Crystal record: MgAgScTe3 (Cm)

MgAgScTe3 was built from MgAgGaTe3 (Cm; itself a constructed crystal) by replacing Ga by Sc.

Method
Structure relaxed by HSE06 in our DFT code. Also run on that structure: SCAN (VASP). Relaxed separately: r2SCAN (our DFT code) and the machine-learned potential PET-OMat-S.

Computing times, on virtual CPUs of a shared AMD EPYC server
Method | k-points | One run
HSE06 (our DFT code) | 4×3×4 | 57 s on 2 CPUs
r2SCAN (our DFT code) | 6×5×6 | 1.8 min on 1 CPU
SCAN (VASP) | 6×5×6 | not given
HSE03 (our DFT code) | 4×3×4 | 65 s on 2 CPUs
PET-OMat-S | n/a | under 1 s on 1 CPU
One run is the wall time to compute the 6-atom cell from scratch, at fixed geometry with those k-points, plus any analysis of its bands, orbitals and charges, which differs between methods. Semilocal runs correct the energies, forces and stresses of HSE06 (our DFT code) and HSE03 (our DFT code) for a coarse k-mesh, and a single run's time leaves them out.

Spin-orbit coupling is left out of the properties listed below, though the crystal holds Te. The HSE06 k-mesh is coarse, which can put its gap about 0.05 eV off.

Structure
The crystal is monoclinic, Cm (No. 8), with a = 15.095 Å, b = 4.637 Å, c = 6.483 Å, β = 115.3°. Its sites are Mg 2a (0.3331, 0, 0.339); Sc 2a (0.6621, 0, 0.675); Ag 2a (0.9948, 0, 0.993); Te 2a (0.1642, 0, 0.426), 2a (0.4974, 0, 0.752), 2a (0.8281, 0, 0.090). Mg has 4 Te at 2.77 to 2.84 Å; Sc has 4 Te at 2.74 to 2.83 Å; Ag has 4 Te at 2.80 to 2.88 Å.

Properties
Property | Method and value
Band gap (eV) | HSE06 gives 2.24, r2SCAN gives 1.67, SCAN gives 1.64
Formation energy (eV/atom) | HSE06 gives −0.898, r2SCAN gives −0.873, PET-OMat-S gives −0.732
Volume per atom (Å³) | HSE06 gives 34.20, r2SCAN gives 34.05, PET-OMat-S gives 34.66
Bulk modulus (GPa) | PET-OMat-S gives 34
Shear modulus (GPa) | PET-OMat-S gives 6
Debye temperature from elasticity (K) | PET-OMat-S gives 116

In HSE06 the gap is nearly direct. The hybrid HSE03 in our DFT code disagrees on the Debye temperature from elasticity, giving 146 K.

Stability
At 0 K, HSE06 finds no imaginary vibration at the zone centre.